Relaxed point defects in ThZnSbN (P4/nmm)

Each is one defect in a periodic cell, named by the atoms that it adds and removes. Nearby atoms may have rearranged, and its site needn't be the most stable one. Unless it was free, the lattice is the bulk crystal's, which may come from another functional.

N in place of one Zn atom (N17Sb16Th16Zn15, charge -1), loosely relaxed in r2SCAN+rVV10:
64
Lattice="-8.3371 -8.3371 0 8.3371 -8.3371 0 0 -8.3371 9.589" pbc="T T T"
N -1.028 -15.631 0.038
N 1.033 -9.354 0.016
N 5.205 -9.343 0.013
N -1.053 -7.293 0.047
N 1.025 -5.228 0.019
N 5.212 -5.242 0.014
N 3.119 -7.298 0.191
Th 1.062 -15.628 1.107
Th 1.068 -11.458 1.084
Th 5.17 -11.462 1.084
Th -3.165 -11.446 1.077
Th -3.162 -7.29 1.107
Th 1.068 -3.111 1.082
Th 1.018 -7.286 1.176
Th 5.228 -7.289 1.176
Sb -1.05 -17.767 3.034
Sb -1.069 -13.408 3.006
Sb -1.057 -9.428 3.04
Sb -5.216 -9.346 3.023
Sb -1.046 -5.067 3.007
Sb 3.109 -13.562 3.067
Sb -5.223 -13.522 3.088
Sb 3.126 -9.359 3.109
Zn -1.106 -15.57 4.481
Zn -0.952 -7.224 4.466
Zn 1.1 -17.739 4.706
Zn 1.042 -13.614 4.703
Zn 5.182 -13.618 4.693
Zn -3.197 -9.405 4.716
Zn -5.2 -15.593 4.799
Zn -7.308 -13.513 4.777
Zn -3.124 -13.514 4.77
Zn 3.131 -11.495 4.792
Zn -5.209 -11.39 4.778
Zn 1.034 -9.49 4.783
Zn 5.228 -9.483 4.795
Zn -1.046 -19.772 4.902
Zn -1.054 -11.435 4.902
Sb 1.073 -15.679 6.361
Sb 5.19 -15.68 6.354
Sb 0.909 -7.329 6.449
Sb 1.072 -19.812 6.537
Sb -2.979 -15.658 6.458
Sb -3.153 -11.476 6.543
Sb 1.067 -11.532 6.538
Sb 5.193 -11.537 6.543
N 3.141 -15.584 6.941
Th -5.213 -17.731 8.444
Th -1.056 -21.893 8.498
Th -1.025 -17.708 8.502
Th 3.122 -17.592 8.466
Th 3.122 -13.664 8.469
Th -1.03 -13.559 8.5
Th -5.215 -13.532 8.45
Th -1.061 -9.376 8.498
N -5.212 -15.631 9.539
N 3.129 -11.446 9.545
N 1.046 -21.891 9.564
N -1.039 -19.796 9.574
N 3.129 -19.804 9.555
N -3.141 -17.702 9.555
N -3.145 -13.553 9.568
N -1.045 -11.462 9.575
N 1.045 -9.367 9.552

N in place of one Zn atom (N17Sb16Th16Zn15, charge -3), loosely relaxed in r2SCAN+rVV10:
64
Lattice="-8.3371 -8.3371 0 8.3371 -8.3371 0 0 -8.3371 9.589" pbc="T T T"
N 1.073 -13.523 0.021
N -1.03 -11.456 0.05
N -7.251 -9.378 0.017
N -3.182 -9.38 0.016
N 1.042 -9.353 0.046
N 5.2 -9.354 0.045
N -3.167 -5.184 0.022
N 1.045 -5.225 0.011
N 5.198 -5.223 0.015
N -1.035 -3.123 0.033
N -1.054 -15.624 0.065
N -1.029 -7.291 0.069
N 3.134 -7.282 0.058
Th -3.151 -11.46 1.089
Th 1.053 -11.457 1.135
Th 5.19 -11.459 1.124
Th 1.053 -3.126 1.097
Th 1.227 -15.63 1.215
Th -3.321 -7.293 1.212
Th 1.026 -7.279 1.155
Th 5.223 -7.277 1.16
N -5.213 -7.643 2.594
Sb -1.009 -17.7 3.084
Sb -1.019 -13.559 3.086
Sb 3.116 -13.298 3.148
Sb -5.219 -9.658 3.102
Sb -1.086 -9.356 3.084
Sb 3.119 -9.232 3.132
Sb -1.07 -5.221 3.081
Sb -5.22 -13.321 3.201
Zn -1.022 -11.45 4.75
Zn -3.091 -17.721 4.796
Zn 1.123 -17.748 4.847
Zn -5.213 -15.495 4.81
Zn 1.161 -13.651 4.828
Zn 5.094 -13.656 4.814
Zn -3.054 -13.539 4.814
Zn 7.287 -11.467 4.75
Zn -3.204 -9.427 4.838
Zn 1.009 -9.365 4.8
Zn 0.973 -5.19 4.83
Zn -0.97 -15.637 4.862
Zn 3.132 -11.294 4.88
Zn -1.114 -7.286 4.857
Zn -5.205 -11.485 5.209
Sb 1.137 -15.687 6.513
Sb 5.125 -15.689 6.502
Sb -3.112 -15.636 6.52
Sb 1.006 -11.473 6.535
Sb 5.267 -11.483 6.539
Sb 1.029 -7.29 6.525
Sb 0.923 -19.813 6.625
Sb -2.992 -11.486 6.621
Th -5.213 -17.729 8.412
Th -5.213 -13.512 8.432
Th -1.014 -21.917 8.541
Th -1.051 -17.668 8.547
Th 3.128 -17.68 8.503
Th -1.064 -13.593 8.541
Th 3.129 -13.58 8.463
Th -1.026 -9.335 8.545
N -5.21 -15.602 9.391
N 3.128 -11.485 9.525
N 3.13 -19.764 9.576

Sb in place of one Th atom (N16Sb17Th15Zn16, charge -1), loosely relaxed in r2SCAN+rVV10:
64
Lattice="-8.3371 -8.3371 0 8.3371 -8.3371 0 0 -8.3371 9.589" pbc="T T T"
N -5.205 -11.463 0.008
N -1.03 -11.467 0.006
N 3.132 -11.462 0.007
N -3.13 -9.376 0.002
N 1.04 -9.378 0.027
N 5.213 -9.375 0
N -1.038 -7.293 0.033
N 3.137 -7.293 0.034
N -3.13 -5.211 0.005
N 1.039 -5.207 0.028
N 5.211 -5.212 0
N -1.029 -3.119 0.008
Sb 1.04 -15.625 0.834
Th -3.13 -11.465 1.125
Th 1.041 -11.493 1.123
Th 5.207 -11.457 1.125
Th -3.16 -7.295 1.129
Th 1.043 -7.292 1.148
Th 5.24 -7.294 1.127
Th 1.043 -3.094 1.127
Sb -1.057 -17.712 3.079
Sb -5.195 -13.541 3.086
Sb -1.059 -13.549 3.084
Sb 3.135 -13.524 3.059
Sb -5.204 -9.401 3.057
Sb -1.053 -9.391 3.071
Sb 3.137 -9.385 3.081
Sb -1.053 -5.199 3.067
Zn 1.052 -17.702 4.74
Zn 3.106 -15.633 4.744
Zn 1.049 -13.553 4.744
Zn -3.11 -17.745 4.814
Zn -5.193 -15.634 4.808
Zn -1.035 -15.633 4.794
Zn -3.108 -13.524 4.825
Zn 5.194 -13.501 4.779
Zn -1.077 -11.479 4.824
Zn 3.17 -11.482 4.823
Zn -5.171 -11.441 4.826
Zn 7.257 -11.448 4.817
Zn -3.145 -9.433 4.781
Zn 1.042 -9.392 4.771
Zn -1.056 -7.292 4.789
Zn 1.043 -5.194 4.77
Sb 1.044 -19.785 6.506
Sb -3.113 -15.638 6.534
Sb 1.054 -15.631 6.518
Sb 5.191 -15.634 6.483
Sb 1.048 -11.472 6.508
Sb 1.042 -7.294 6.495
Sb -3.118 -11.457 6.596
Sb 5.22 -11.471 6.594
Th -1.039 -21.883 8.458
Th -5.206 -17.714 8.458
Th -1.033 -17.711 8.489
Th 3.129 -17.713 8.49
Th -5.203 -13.547 8.458
Th -1.033 -13.549 8.49
Th 3.125 -13.548 8.488
Th -1.037 -9.379 8.455
N 1.041 -21.889 9.545
N -5.21 -15.631 9.545
N 7.299 -15.631 9.546
N 1.041 -9.376 9.545

Sb in place of one Zn atom (N16Sb17Th16Zn15, charge +1), loosely relaxed in r2SCAN+rVV10:
64
Lattice="-8.3371 -8.3371 0 8.3371 -8.3371 0 0 -8.3371 9.589" pbc="T T T"
N -1.022 -15.631 0.012
N 1.05 -13.548 0.008
N -1.037 -11.457 0
N -7.287 -9.375 0.007
N -3.141 -9.373 0.012
N -5.209 -7.294 0.023
N -1.04 -7.293 0.036
N -3.142 -5.214 0.014
N -1.036 -3.128 0
Th 1.039 -15.63 1.126
Th -3.131 -11.488 1.103
Th 1.045 -11.443 1.105
Th 5.208 -11.435 1.103
Th -3.128 -7.293 1.127
Th 1.047 -7.294 1.125
Th 5.199 -7.292 1.105
Th 1.044 -3.143 1.107
Sb -1.063 -17.734 3.022
Sb -1.065 -13.521 3.017
Sb -1.024 -9.398 3.033
Sb -1.03 -5.182 3.034
Sb -5.208 -13.535 3.059
Sb 3.112 -13.342 3.073
Sb -5.209 -9.578 3.069
Sb 3.128 -9.386 3.059
Zn -1.131 -15.625 4.668
Zn -0.985 -7.288 4.696
Zn -1.046 -19.795 4.801
Zn 0.953 -17.842 4.773
Sb 3.117 -15.63 4.829
Zn -3.125 -13.543 4.773
Zn 0.936 -13.429 4.783
Zn 5.297 -13.429 4.779
Zn -1.044 -11.461 4.798
Zn -3.026 -9.492 4.785
Zn 1.053 -9.38 4.773
Zn 5.212 -9.379 4.777
Zn 3.13 -7.29 4.757
Zn 1.052 -5.207 4.772
Zn -5.21 -11.554 4.92
Zn 3.125 -11.365 4.922
Sb -3.128 -15.629 6.496
Sb 0.841 -15.634 6.54
Sb 1.047 -7.294 6.493
Sb 1.021 -19.826 6.558
Sb 5.386 -15.63 6.566
Sb -3.093 -11.489 6.558
Sb 1.019 -11.438 6.559
Sb 5.243 -11.439 6.559
Th -1.014 -21.884 8.478
Th -5.207 -17.704 8.466
Th -1.057 -17.708 8.482
Th 3.125 -17.717 8.46
Th -5.206 -13.556 8.469
Th -1.058 -13.551 8.485
Th 3.128 -13.543 8.46
Th -1.014 -9.378 8.476
N 3.133 -19.795 9.565
N 1.04 -17.706 9.572
N 5.206 -17.702 9.565
N 3.125 -15.63 9.568
N 1.042 -13.554 9.572
N 5.207 -13.558 9.565
N 3.132 -11.464 9.564

Th in place of one N atom (N15Sb16Th17Zn16, charge +1), loosely relaxed in r2SCAN+rVV10:
64
Lattice="-8.3371 -8.3371 0 8.3371 -8.3371 0 0 -8.3371 9.589" pbc="T T T"
N -3.067 -13.622 0.02
N -0.951 -11.526 0.004
N 5.269 -9.31 0.019
N -0.951 -3.069 0.007
N 1.151 -13.582 0.098
N -7.186 -9.35 0.104
N 3.142 -7.298 0.053
N -0.878 -15.634 0.395
Th -3.088 -7.298 0.898
Th -3.053 -11.499 1.136
Th 1.114 -11.453 1.137
Th 5.281 -11.432 1.135
Th 1.015 -7.298 1.109
Th 1.115 -3.142 1.14
Th 5.164 -7.298 1.233
Th 0.466 -15.632 2.224
Sb 3.125 -13.629 2.901
Sb -1.153 -9.355 2.866
Sb -5.21 -9.289 2.898
Sb -1.154 -5.236 2.857
Sb -5.163 -13.495 3.035
Sb 3.167 -9.433 3.036
Sb -1.299 -17.921 3.358
Sb -1.3 -13.342 3.359
Zn -1.203 -7.29 4.532
Zn 0.974 -9.408 4.574
Zn 0.975 -5.186 4.559
Zn 1.064 -17.804 4.743
Zn 5.161 -13.638 4.666
Zn 1.061 -13.44 4.743
Zn 3.171 -11.561 4.708
Zn -5.157 -11.358 4.698
Zn -3.178 -9.285 4.669
Zn 3.125 -7.294 4.692
Zn 3.197 -15.625 4.791
Zn 7.337 -11.761 4.833
Zn -1.005 -11.165 4.842
Zn -1.244 -15.632 4.963
Zn -3.339 -13.497 5.056
Zn 4.999 -9.421 5.053
Sb 0.876 -7.293 6.137
Sb 1.051 -15.626 6.38
Sb 1.108 -19.845 6.465
Sb 5.297 -15.632 6.499
Sb 5.268 -11.677 6.513
Sb 1.104 -11.417 6.48
Sb -3.074 -11.249 6.516
Sb -3.315 -15.632 6.703
Th -4.97 -18.103 8.236
Th -4.973 -13.167 8.236
Th -0.944 -17.779 8.4
Th -0.944 -13.49 8.403
Th 3.184 -17.643 8.459
Th 3.185 -13.625 8.46
Th -0.967 -21.933 8.579
Th -0.965 -9.337 8.582
Th -6.475 -15.637 8.998
N -3.046 -17.823 9.467
N -1.016 -15.635 9.474
N -3.048 -13.446 9.466
N 3.201 -19.714 9.574
N 1.066 -17.716 9.566
N 1.067 -13.553 9.568
N 3.202 -11.555 9.576

Th in place of one N atom (N15Sb16Th17Zn16, charge +5), relaxed in r2SCAN+rVV10:
64
Lattice="-8.3371 -8.3371 0 8.3371 -8.3371 0 0 -8.3371 9.589" pbc="T T T"
N -3.069 -13.598 0.013
N -0.972 -11.504 0.016
N 3.208 -11.368 0.003
N 1.069 -9.373 0.018
N 5.269 -9.328 0.011
N -1.025 -7.294 0.006
N 1.069 -5.216 0.018
N 3.207 -3.221 0.001
N -0.972 -3.084 0.014
N 3.161 -7.294 0.061
N -0.801 -15.632 0.171
Th 1.109 -11.437 1.122
Th -3.037 -7.295 1.068
Th 1.109 -3.151 1.119
Th -3.064 -11.509 1.185
Th 5.275 -11.416 1.187
Th 1.058 -7.295 1.172
Th 5.232 -7.295 1.179
Th 0.732 -15.633 1.964
Sb -1.112 -9.465 2.933
Sb -1.103 -5.129 2.934
Sb 3.117 -13.575 2.985
Sb -5.12 -13.501 3.03
Sb -5.223 -9.353 2.99
Sb 3.221 -9.422 3.028
Sb -1.185 -17.749 3.267
Sb -1.184 -13.519 3.266
Zn -1.429 -7.301 4.422
Zn 1.054 -9.564 4.543
Zn 1.058 -5.031 4.559
Zn 5.163 -13.574 4.714
Zn -3.177 -9.357 4.723
Zn 3.102 -7.293 4.697
Zn -0.972 -19.908 4.842
Zn 1.08 -17.737 4.812
Zn 3.09 -15.631 4.823
Zn 1.095 -13.529 4.811
Zn 3.178 -11.521 4.777
Zn -5.17 -11.403 4.78
Zn -0.974 -11.368 4.836
Zn -3.263 -17.691 4.983
Zn -1.219 -15.629 5.038
Zn -3.271 -13.571 4.983
Sb 0.707 -7.3 5.901
Sb 1.1 -19.806 6.515
Sb 0.997 -15.633 6.52
Sb 5.203 -15.631 6.486
Sb 5.302 -11.568 6.508
Sb 1.102 -11.458 6.507
Sb -3.037 -11.36 6.511
Sb -3.389 -15.632 6.727
Th -4.948 -18.125 8.295
Th -4.947 -13.14 8.3
Th -1.087 -21.838 8.487
Th -0.966 -17.731 8.467
Th 3.159 -17.629 8.466
Th 3.158 -13.634 8.464
Th -0.965 -13.531 8.465
Th -1.087 -9.425 8.485
Th -6.785 -15.631 8.731
N 1.206 -21.923 9.519
N -7.13 -17.677 9.517
N -3.107 -17.753 9.57
N -3.105 -13.509 9.571

Th in place of one N atom (N15Sb16Th17Zn16, charge -1), loosely relaxed in r2SCAN+rVV10:
64
Lattice="-8.3371 -8.3371 0 8.3371 -8.3371 0 0 -8.3371 9.589" pbc="T T T"
N -1.006 -7.294 0.011
Th 1.077 -15.631 0.557
Th 1.055 -11.488 1.024
Th 5.286 -7.294 1.023
Th 1.055 -3.101 1.024
Th -3.114 -11.465 1.057
Th 5.223 -11.46 1.056
Th -3.017 -7.294 1.106
Th 1.087 -7.294 1.107
Sb 3.204 -13.476 2.868
Sb -5.136 -9.451 2.87
Sb -5.199 -13.542 3.026
Sb -1.022 -9.403 3.007
Sb 3.138 -9.387 3.025
Sb -1.023 -5.196 3.003
Sb -1.201 -17.842 3.061
Sb -1.202 -13.414 3.064
Th 1.004 -15.63 3.438
Zn 5.196 -13.504 4.686
Zn 3.229 -11.491 4.703
Zn -5.12 -11.437 4.708
Zn -3.145 -9.439 4.687
Zn 1.063 -9.342 4.727
Zn -0.936 -7.303 4.687
Zn 3.145 -7.301 4.705
Zn 1.059 -5.257 4.721
Zn 1.065 -18.072 4.767
Zn 1.071 -13.187 4.763
Zn 7.285 -11.538 4.799
Zn -1.049 -11.389 4.812
Zn -1.363 -15.621 4.944
Zn 3.38 -15.634 4.883
Zn -3.202 -13.549 4.857
Zn 5.143 -9.378 4.858
Sb 1.094 -19.888 6.51
Sb 5.363 -15.638 6.462
Sb 5.233 -11.487 6.538
Sb -3.108 -11.444 6.54
Sb 1.102 -11.378 6.511
Sb 1.116 -7.295 6.489
Sb -3.265 -15.631 6.647
Sb 1.031 -15.629 6.565
Th -1.081 -21.808 8.309
Th -5.117 -17.891 8.267
Th -5.118 -13.372 8.267
Th -1.08 -9.455 8.309
Th -0.991 -17.692 8.419
Th 3.141 -17.679 8.406
Th -0.991 -13.57 8.419
Th 3.141 -13.584 8.407
N 1.09 -21.805 9.336
N 7.281 -15.631 9.329
N 1.091 -9.458 9.336
N -1.023 -19.783 9.505
N 3.162 -19.769 9.501
N -3.149 -17.669 9.495
N 5.236 -17.718 9.511
N -3.149 -13.593 9.493
N 5.236 -13.544 9.513
N -1.023 -11.479 9.505
N 3.163 -11.493 9.501
N 1.066 -17.701 9.563
N 3.173 -15.631 9.57
N 1.066 -13.561 9.563

Th in place of one Sb atom (N16Sb15Th17Zn16, charge +1, atomic moments summing to 1.2 μB), loosely relaxed in r2SCAN+rVV10:
64
Lattice="-8.3371 -8.3371 0 8.3371 -8.3371 0 0 -8.3371 9.589" pbc="T T T"
N -3.125 -13.53 0.035
N 1.039 -13.533 0.012
N -1.063 -11.478 0.042
N 3.105 -11.43 0.005
N 5.175 -9.361 0.001
N 7.285 -7.3 0.019
N -5.198 -11.443 0.062
N -3.165 -9.401 0.071
N -3.223 -5.161 0.123
N -1.099 -3.043 0.118
Th 1.039 -15.637 1.143
Th 1.034 -11.432 1.081
Th -3.152 -7.306 1.144
Th 1.014 -7.287 1.105
Th 5.177 -7.292 1.092
Th 1.045 -3.122 1.135
Th -3.147 -11.473 1.228
Th 5.113 -11.365 1.24
Sb -1.03 -17.751 3.001
Sb -5.205 -13.607 3.047
Sb 3.144 -13.619 3.045
Sb -1.043 -13.54 2.962
Sb -0.999 -9.383 3.04
Sb -1.03 -5.218 3.024
Sb -5.279 -9.31 3.135
Sb 3.086 -9.349 3.127
Zn -0.687 -15.701 4.675
Zn 1.109 -13.894 4.68
Zn 5.204 -13.571 4.744
Zn -3.06 -13.533 4.716
Zn -5.271 -11.459 4.734
Zn -1.046 -11.519 4.726
Zn 7.312 -11.443 4.744
Zn -3.131 -9.28 4.723
Zn 1.054 -5.279 4.737
Zn -3.045 -17.626 4.753
Zn 3.048 -11.543 4.76
Zn 1.008 -9.532 4.84
Zn -0.924 -7.29 4.751
Zn -5.012 -15.613 4.857
Zn 1.1 -17.519 5.076
Zn 2.942 -15.686 5.276
Sb -3.148 -11.427 6.433
Sb 5.173 -11.421 6.437
Sb 1.014 -19.867 6.484
Sb 5.388 -15.593 6.508
Sb -2.782 -15.548 6.503
Sb 0.971 -11.794 6.487
Sb 1.182 -7.384 6.496
Th 0.771 -15.436 7.372
Th 3.203 -17.775 8.371
Th -1.038 -21.894 8.497
Th -1.198 -17.85 8.463
Th -5.217 -17.718 8.503
Th -5.229 -13.539 8.504
Th 3.247 -13.424 8.452
Th -1.048 -9.361 8.5
Th -1.253 -13.344 8.618
N 1.005 -17.63 9.336
N 3.05 -15.609 9.361
N -1.031 -15.614 9.486
N 1.003 -13.564 9.475
N -5.201 -15.639 9.587
N 1.041 -9.391 9.585

Th in place of one Sb atom (N16Sb15Th17Zn16, charge +3), loosely relaxed in r2SCAN+rVV10:
64
Lattice="-8.3371 -8.3371 0 8.3371 -8.3371 0 0 -8.3371 9.589" pbc="T T T"
N -1.041 -15.63 0.028
N -3.137 -13.558 0.027
N 1.052 -13.526 0.004
N 3.127 -11.431 0.027
N 5.2 -9.367 0.03
N 3.126 -3.159 0.027
N 1.053 -1.061 0.007
N -1.086 -11.528 0.095
N -3.182 -9.438 0.112
N -3.182 -5.15 0.11
N -1.085 -3.061 0.094
Th 1.053 -15.63 1.137
Th 1.048 -11.455 1.092
Th -3.141 -7.293 1.128
Th 1.031 -7.293 1.115
Th 5.187 -7.293 1.118
Th 1.048 -3.135 1.092
Th -3.195 -11.545 1.254
Th 5.143 -11.383 1.253
Sb -0.991 -17.729 3.017
Sb -0.989 -13.532 3.026
Sb -1.009 -9.371 2.989
Sb -1.01 -5.213 3
Sb 3.096 -13.664 3.142
Sb -5.228 -13.608 3.09
Sb -5.241 -9.274 3.129
Sb 3.115 -9.325 3.085
Zn -3.044 -17.673 4.733
Zn -0.646 -15.639 4.688
Zn -3.044 -13.59 4.734
Zn 5.233 -13.616 4.733
Zn -1.036 -11.463 4.738
Zn 3.04 -11.499 4.74
Zn -5.282 -11.436 4.738
Zn 7.306 -11.448 4.741
Zn 1.021 -9.404 4.747
Zn -3.103 -9.31 4.709
Zn -0.93 -7.297 4.722
Zn 1.017 -5.182 4.767
Zn 1.102 -17.508 4.894
Zn -5.011 -15.638 4.876
Zn 1.101 -13.765 4.916
Zn 2.869 -15.645 5.347
Sb -3.159 -11.454 6.415
Sb 5.174 -11.466 6.416
Sb 1.002 -19.709 6.496
Sb -2.771 -15.632 6.518
Sb 5.376 -15.637 6.497
Sb 0.995 -11.543 6.497
Sb 1.178 -7.299 6.491
Th 0.568 -15.635 7.501
Th 3.246 -17.78 8.397
Th 3.245 -13.482 8.395
Th -1.044 -21.92 8.496
Th -1.272 -17.97 8.531
Th -5.222 -17.729 8.5
Th -5.222 -13.534 8.5
Th -1.271 -13.293 8.529
Th -1.043 -9.342 8.499
N 0.996 -17.634 9.291
N 0.996 -13.629 9.289
N -1.009 -15.631 9.403
N 3.06 -15.631 9.407
N -5.176 -15.631 9.58

Th in place of one Sb atom (N16Sb15Th17Zn16, charge +5), loosely relaxed in r2SCAN+rVV10:
64
Lattice="-8.3371 -8.3371 0 8.3371 -8.3371 0 0 -8.3371 9.589" pbc="T T T"
N 3.162 -11.464 0.046
N 7.285 -7.289 0
N -3.115 -13.529 0.064
N -5.184 -11.456 0.061
N -1.076 -11.501 0.056
N -3.154 -9.414 0.069
N 5.24 -9.396 0.073
N -3.138 -5.173 0.058
N -1.067 -3.084 0.069
Th 1.045 -15.624 1.104
Th 1.045 -11.474 1.067
Th -3.136 -7.288 1.075
Th 5.201 -7.291 1.115
Th 1.042 -3.114 1.107
Th -3.146 -11.493 1.269
Th 5.207 -11.444 1.266
Th 1.066 -7.243 1.265
Sb -5.213 -13.575 3.046
Sb -1.011 -9.36 2.983
Sb 3.105 -9.344 3.029
Sb -1.023 -5.231 3.019
Sb -0.966 -17.697 3.094
Sb -0.941 -13.557 3.09
Sb 3.037 -13.593 3.068
Sb -5.294 -9.317 3.066
Zn -3.084 -13.594 4.73
Zn 5.188 -13.617 4.688
Zn 3.06 -11.467 4.719
Zn -5.272 -11.437 4.732
Zn 1.029 -9.404 4.739
Zn 5.231 -9.354 4.739
Zn -3.135 -9.324 4.669
Zn 1.048 -5.179 4.749
Zn -1.006 -19.808 4.772
Zn -5.11 -15.638 4.802
Zn -0.764 -15.624 4.815
Zn -0.988 -11.453 4.757
Zn -1.069 -7.314 4.754
Zn 1.055 -17.504 4.919
Zn 2.866 -15.625 4.857
Zn 1.061 -13.761 4.96
Sb 5.175 -11.506 6.395
Sb -3.132 -11.443 6.382
Sb 1.05 -19.717 6.505
Sb -2.909 -15.636 6.51
Sb 5.065 -15.643 6.477
Sb 1.051 -11.534 6.509
Sb 1.072 -7.294 6.476
Th 0.889 -15.716 7.78
Th -1.306 -17.985 8.419
Th 3.348 -17.876 8.445
Th -1.235 -13.3 8.441
Th -1.048 -21.915 8.471
Th -5.232 -17.72 8.479
Th -5.214 -13.546 8.468
Th 3.28 -13.402 8.469
Th -1.03 -9.352 8.483
N 1.037 -17.594 9.179
N -0.913 -15.625 9.227
N 3.046 -15.631 9.403
N 1.031 -13.63 9.351
N 1.045 -21.858 9.561
N -5.173 -15.626 9.561
N 1.045 -9.393 9.577

Th in place of one Sb atom (N16Sb15Th17Zn16, charge -1), loosely relaxed in r2SCAN+rVV10:
64
Lattice="-8.3371 -8.3371 0 8.3371 -8.3371 0 0 -8.3371 9.589" pbc="T T T"
N -1.038 -15.627 0.007
N 1.031 -13.527 0.017
N 3.155 -11.472 0.032
N -5.2 -7.292 0.014
N -3.141 -5.193 0.006
N -3.034 -13.484 0.129
N -5.149 -11.36 0.114
N 5.258 -9.383 0.08
N -1.044 -3.088 0.062
Th 1.051 -11.419 1.079
Th -3.104 -7.279 1.073
Th 1.044 -7.275 1.084
Th 1.039 -15.617 1.152
Th 5.218 -11.457 1.215
Th -3.019 -11.331 1.214
Th 5.234 -7.292 1.172
Th 1.039 -3.095 1.15
Sb 3.128 -13.507 2.931
Sb -1.099 -13.444 2.947
Sb -5.224 -13.551 3.029
Sb -5.207 -9.403 2.955
Sb 3.079 -9.387 3.047
Sb -1.057 -5.23 3.019
Sb -0.931 -17.647 3.17
Sb -1 -9.315 3.164
Zn 2.68 -15.736 4.609
Zn 0.831 -13.995 4.62
Zn -3.097 -17.654 4.72
Zn -3.072 -13.562 4.727
Zn 5.137 -13.545 4.687
Zn 3.154 -11.529 4.731
Zn -5.208 -11.423 4.718
Zn -3.229 -9.306 4.747
Zn 2.993 -7.303 4.733
Zn 1.02 -5.366 4.71
Zn -0.941 -19.79 4.759
Zn -0.926 -11.529 4.828
Zn 1.099 -9.629 4.887
Zn -1.286 -7.223 4.871
Zn 1.023 -17.58 5.333
Zn -0.858 -15.77 5.354
Sb 4.754 -15.548 6.446
Sb 5.265 -11.457 6.445
Sb 1.125 -20.025 6.476
Sb -3.319 -15.587 6.476
Sb 1.187 -11.929 6.497
Sb -3.076 -11.414 6.46
Sb 0.889 -7.46 6.471
Th 1.309 -15.361 7.255
Th -1.076 -17.749 8.353
Th -1.022 -21.871 8.508
Th 3.27 -17.802 8.48
Th -5.206 -17.687 8.49
Th -5.209 -13.543 8.496
Th -1.127 -13.414 8.46
Th -1.039 -9.372 8.514
Th 3.326 -13.356 8.647
N 1.071 -17.629 9.368
N -0.97 -15.6 9.372
N -3.095 -17.669 9.544
N 1.068 -13.543 9.525
N -1.005 -19.749 9.555
N 3.158 -15.605 9.552
N 1.036 -9.373 9.587

Th in place of one Sb atom (N16Sb15Th17Zn16, charge -3), loosely relaxed in r2SCAN+rVV10:
64
Lattice="-8.3371 -8.3371 0 8.3371 -8.3371 0 0 -8.3371 9.589" pbc="T T T"
N -3.08 -13.563 0.041
N -1.022 -11.487 0.005
N 3.125 -11.5 0.022
N -5.212 -11.425 0.024
N 5.257 -9.362 0.039
N -1.023 -3.101 0.003
N 1.048 -9.356 0.124
N -1.022 -7.294 0.115
N 3.134 -7.294 0.137
N 1.048 -5.233 0.123
Th 1.046 -15.631 1.104
Th 5.215 -11.485 1.129
Th -3.121 -11.439 1.13
Th -3.18 -7.294 1.122
Th 1.047 -11.499 1.154
Th 5.262 -7.294 1.178
Th 1.046 -3.088 1.153
Th 1.036 -7.294 1.273
Sb -1.165 -17.849 2.912
Sb -1.161 -13.415 2.907
Sb 3.251 -13.444 2.879
Sb -5.09 -9.481 2.878
Sb -5.267 -13.482 3.219
Sb 3.072 -9.451 3.225
Sb -1.035 -9.407 3.172
Sb -1.038 -5.182 3.169
Zn 1.033 -17.433 4.365
Zn 2.886 -15.635 4.401
Zn 1.043 -13.829 4.361
Zn -0.836 -15.627 4.452
Zn -3.064 -17.734 4.827
Zn -5.201 -15.638 4.82
Zn 5.144 -13.551 4.819
Zn -3.071 -13.536 4.809
Zn -3.191 -9.379 4.82
Zn -1.156 -7.293 4.826
Zn -0.983 -19.749 4.882
Zn 3.135 -11.581 4.884
Zn -0.98 -11.524 4.882
Zn -5.207 -11.34 4.872
Zn -7.314 -13.253 5.152
Zn 1.021 -9.676 5.169
Sb 1.081 -19.153 6.5
Sb -2.787 -15.63 6.465
Sb 4.76 -15.633 6.464
Sb 1.082 -12.116 6.502
Sb 0.991 -7.293 6.481
Th 1.057 -15.631 6.637
Sb -3.095 -11.456 6.564
Sb 5.243 -11.479 6.574
Th -5.22 -17.722 8.432
Th -5.22 -13.54 8.432
Th -1.031 -21.878 8.457
Th -1.032 -9.384 8.455
Th -1.04 -17.722 8.59
Th 3.16 -17.73 8.617
Th -1.041 -13.54 8.59
Th 3.161 -13.531 8.619
N -5.223 -15.631 9.54
N -1.026 -23.969 9.573
N 1.039 -21.888 9.555
N -3.17 -17.704 9.555
N -3.17 -13.558 9.555
N 1.039 -9.373 9.554
